Relaxed structures from a DFT study of the recoil ejection of F from the surface of initially bare W(110), then modified (added F: 7.1 per nm²)

They can include metastable forms, forms that only their symmetry keeps from distorting, and reference structures, such as a clean host or a free molecule. Many lattices were held, and may come from another functional. Learned potentials proposed many of the starting structures, and made any amorphous part.

A slab (6 F and 60 W atoms), relaxed in r2SCAN with the first 24 atoms held:
66
Lattice="10.4849 0 0 -3.8127 8.0879 0 0 0 24.5" pbc="T T F"
W 1.43 0.674 2
W 6.672 0.674 2
W -0.953 2.022 2
W 4.289 2.022 2
W 1.906 3.37 2
W 7.149 3.37 2
W -0.477 4.718 2
W 4.766 4.718 2
W -2.86 6.066 2
W 2.383 6.066 2
W 0 7.414 2
W 5.242 7.414 2
W 0 0 4.235
W 5.242 0 4.235
W 2.86 1.348 4.235
W 8.102 1.348 4.235
W 0.477 2.696 4.235
W 5.719 2.696 4.235
W -1.906 4.044 4.235
W 3.336 4.044 4.235
W 0.953 5.392 4.235
W 6.196 5.392 4.235
W -1.43 6.74 4.235
W 3.813 6.74 4.235
W 1.434 0.674 6.454
W 6.671 0.674 6.471
W 4.297 2.019 6.462
W 9.526 2.026 6.467
W 1.907 3.369 6.467
W 7.151 3.369 6.478
W -0.471 4.714 6.468
W 4.764 4.719 6.466
W 2.383 6.063 6.47
W 7.624 6.06 6.465
W 0.003 7.411 6.466
W 5.24 7.413 6.462
W 10.469 0.027 8.673
W 8.099 1.348 8.719
W 2.865 1.359 8.68
W 0.47 2.714 8.698
W 5.725 2.696 8.717
W -1.891 4.02 8.733
W 3.344 4.032 8.699
W 0.964 5.373 8.726
W 6.201 5.383 8.702
W -1.415 6.712 8.699
W 3.808 6.744 8.71
W 1.435 8.074 8.712
W 1.451 0.63 10.754
W -2.897 6.171 10.803
W 6.552 0.742 10.867
W 4.259 1.868 10.883
W 9.489 2.029 10.891
W 7.126 3.241 10.927
W 1.916 3.432 10.886
W -0.347 4.612 10.925
W 4.771 4.863 10.864
W 2.535 5.991 10.892
W 5.373 7.348 10.881
W -0.118 7.484 10.855
F -2.244 4.831 12.254
F 5.777 3.922 12.437
F 0.053 6.133 12.42
F 2.626 7.415 12.442
F 9.15 0.609 12.479
F 3.191 2.736 12.469
